Relaxed surfaces of ScPd2Al (I4/mmm)

Miller indices refer to the conventional cell with roughly a = 4.5 Å, c = 12.7 Å. A slab's termination, or an adsorbate's site, needn't be the most stable one. Unless it was free, the lattice is the bulk crystal's, which may come from another functional.

A (114) slab (8 Al, 16 Pd and 8 Sc atoms), relaxed in RPBE:
32
Lattice="6.3967 0 0 3.1983 9.1465 0 0 0 21.8448" pbc="T T F"
Sc 6.397 1.25 7.363
Sc 3.198 5.909 7.367
Al 6.397 5.797 7.584
Pd 4.907 8.184 7.589
Pd 7.886 8.184 7.589
Al 3.198 1.383 7.723
Pd 1.622 3.573 7.677
Pd 4.774 3.573 7.677
Pd 4.713 5.91 9.723
Pd 8.08 5.91 9.723
Al 3.198 8.192 9.663
Pd 1.514 1.293 9.82
Pd 4.882 1.293 9.82
Al 3.198 3.57 9.793
Sc 6.397 3.666 9.819
Sc 6.397 8.123 9.777
Sc 3.198 5.88 12.026
Pd 4.713 8.252 12.025
Pd 8.081 8.252 12.025
Sc 3.198 1.422 12.068
Pd 1.515 3.636 12.122
Pd 4.882 3.636 12.122
Al 6.397 5.976 12.052
Al 6.397 1.353 12.182
Al 6.397 8.162 14.122
Pd 4.821 5.972 14.168
Pd 7.973 5.972 14.168
Pd 1.709 1.361 14.255
Pd 4.688 1.361 14.255
Al 3.198 3.748 14.261
Sc 6.397 3.636 14.478
Sc 3.198 8.295 14.482

A (114) slab with H added as an adsorbate (8 Al, 1 H, 16 Pd and 8 Sc atoms), relaxed in RPBE with the first 16 atoms held:
33
Lattice="6.3967 0 0 3.1983 9.1465 0 0 0 21.8448" pbc="T T F"
Sc 6.397 1.25 6.113
Sc 3.198 5.909 6.117
Al 6.397 5.797 6.334
Pd 4.907 8.184 6.339
Pd 7.886 8.184 6.339
Pd 1.622 3.573 6.427
Pd 4.774 3.573 6.427
Al 3.198 1.383 6.473
Al 3.198 8.192 8.413
Al 3.198 3.57 8.543
Pd 4.713 5.91 8.473
Pd 8.08 5.91 8.473
Sc 6.397 8.123 8.527
Pd 1.514 1.293 8.57
Pd 4.882 1.293 8.57
Sc 6.397 3.666 8.569
Sc 3.198 1.431 10.831
Sc 3.198 5.89 10.79
Al 6.397 5.985 10.822
Pd 4.708 8.275 10.796
Pd 8.085 8.275 10.796
Al 6.397 1.351 10.875
Pd 1.5 3.631 10.895
Pd 4.896 3.631 10.895
Pd 4.823 5.992 12.928
Pd 7.97 5.992 12.928
Al 6.397 8.191 12.893
Al 3.198 3.755 13.004
Pd 1.69 1.381 13.053
Pd 4.706 1.381 13.053
Sc 6.397 3.652 13.277
Sc 3.198 8.306 13.286
H 6.397 1.41 13.97

A (114) slab with H added as an adsorbate (8 Al, 1 H, 16 Pd and 8 Sc atoms), relaxed in RPBE with the first 16 atoms held:
33
Lattice="6.3967 0 0 3.1983 9.1465 0 0 0 21.8448" pbc="T T F"
Sc 6.397 1.25 6.113
Sc 3.198 5.909 6.117
Al 6.397 5.797 6.334
Pd 4.907 8.184 6.339
Pd 7.886 8.184 6.339
Pd 1.622 3.573 6.427
Pd 4.774 3.573 6.427
Al 3.198 1.383 6.473
Al 3.198 8.192 8.413
Al 3.198 3.57 8.543
Pd 4.713 5.91 8.473
Pd 8.08 5.91 8.473
Sc 6.397 8.123 8.527
Pd 1.514 1.293 8.57
Pd 4.882 1.293 8.57
Sc 6.397 3.666 8.569
Sc 3.198 1.46 10.822
Sc 3.198 5.898 10.8
Al 6.397 5.973 10.774
Pd 4.742 8.241 10.815
Pd 8.052 8.241 10.815
Al 6.397 1.342 10.931
Pd 1.502 3.659 10.895
Pd 4.895 3.659 10.895
Al 6.397 8.248 12.886
Pd 1.714 1.371 13.012
Pd 4.682 1.371 13.012
Al 3.198 3.79 13.01
Pd 4.897 6.038 12.975
Pd 7.896 6.038 12.975
Sc 3.198 8.294 13.245
Sc 6.397 3.601 13.26
H 6.397 5.602 14.058

A (114) slab with CO added as an adsorbate (8 Al, 1 C, 1 O, 16 Pd and 8 Sc atoms), relaxed in RPBE with the first 16 atoms held:
34
Lattice="6.3967 0 0 3.1983 9.1465 0 0 0 21.8448" pbc="T T F"
Sc 6.397 1.25 6.113
Sc 3.198 5.909 6.117
Al 6.397 5.797 6.334
Pd 4.907 8.184 6.339
Pd 7.886 8.184 6.339
Pd 1.622 3.573 6.427
Pd 4.774 3.573 6.427
Al 3.198 1.383 6.473
Al 3.198 8.192 8.413
Al 3.198 3.57 8.543
Pd 4.713 5.91 8.473
Pd 8.08 5.91 8.473
Sc 6.397 8.123 8.527
Pd 1.514 1.293 8.57
Pd 4.882 1.293 8.57
Sc 6.397 3.666 8.569
Sc 3.198 1.429 10.774
Sc 3.198 5.872 10.793
Al 6.397 5.954 10.799
Pd 4.706 8.252 10.78
Pd 8.087 8.252 10.78
Al 6.397 1.335 10.94
Pd 1.479 3.611 10.899
Pd 4.917 3.611 10.899
Al 6.397 8.109 12.848
Pd 4.838 5.927 12.912
Pd 7.955 5.927 12.912
Pd 1.819 1.325 13.024
Pd 4.578 1.325 13.024
Al 3.198 3.743 12.962
Sc 6.397 3.553 13.429
Sc 3.198 8.299 13.369
C 6.397 1.181 14.306
O 6.397 2.183 15.08

A (114) slab with CO added as an adsorbate (8 Al, 1 C, 1 O, 16 Pd and 8 Sc atoms), relaxed in RPBE with the first 16 atoms held:
34
Lattice="6.3967 0 0 3.1983 9.1465 0 0 0 21.8448" pbc="T T F"
Sc 6.397 1.25 6.113
Sc 3.198 5.909 6.117
Al 6.397 5.797 6.334
Pd 4.907 8.184 6.339
Pd 7.886 8.184 6.339
Pd 1.622 3.573 6.427
Pd 4.774 3.573 6.427
Al 3.198 1.383 6.473
Al 3.198 8.192 8.413
Al 3.198 3.57 8.543
Pd 4.713 5.91 8.473
Pd 8.08 5.91 8.473
Sc 6.397 8.123 8.527
Pd 1.514 1.293 8.57
Pd 4.882 1.293 8.57
Sc 6.397 3.666 8.569
Sc 3.208 1.418 10.839
Sc 3.197 5.89 10.783
Al 6.394 5.969 10.794
Pd 4.701 8.259 10.774
Pd 8.07 8.265 10.786
Pd 1.516 3.629 10.858
Pd 4.882 3.621 10.864
Al 6.391 1.34 10.966
Al 6.375 8.133 12.85
Pd 4.831 5.945 12.909
Pd 7.964 5.954 12.906
Pd 1.726 1.37 12.987
Al 3.196 3.748 13.006
Pd 4.701 1.384 13.139
Sc 6.401 3.641 13.229
Sc 3.186 8.266 13.351
C 5.504 0.424 15.03
O 5.237 0.859 16.085

A (114) slab with CO added as an adsorbate (8 Al, 1 C, 1 O, 16 Pd and 8 Sc atoms), relaxed in RPBE with the first 16 atoms held:
34
Lattice="6.3967 0 0 3.1983 9.1465 0 0 0 21.8448" pbc="T T F"
Sc 6.397 1.25 6.113
Sc 3.198 5.909 6.117
Al 6.397 5.797 6.334
Pd 4.907 8.184 6.339
Pd 7.886 8.184 6.339
Pd 1.622 3.573 6.427
Pd 4.774 3.573 6.427
Al 3.198 1.383 6.473
Al 3.198 8.192 8.413
Al 3.198 3.57 8.543
Pd 4.713 5.91 8.473
Pd 8.08 5.91 8.473
Sc 6.397 8.123 8.527
Pd 1.514 1.293 8.57
Pd 4.882 1.293 8.57
Sc 6.397 3.666 8.569
Sc 3.204 5.864 10.776
Al 6.4 5.961 10.807
Pd 4.707 8.243 10.767
Pd 8.077 8.26 10.817
Al 6.398 1.334 10.923
Sc 3.231 1.412 10.853
Pd 1.518 3.615 10.864
Pd 4.923 3.583 10.94
Pd 4.823 5.95 12.919
Pd 7.983 5.955 12.917
Al 6.379 8.125 12.873
Pd 1.715 1.338 12.963
Al 3.186 3.739 12.997
Sc 6.42 3.627 13.246
Sc 3.217 8.263 13.246
Pd 4.685 1.345 13.343
C 5.196 1.274 15.213
O 5.287 1.277 16.373
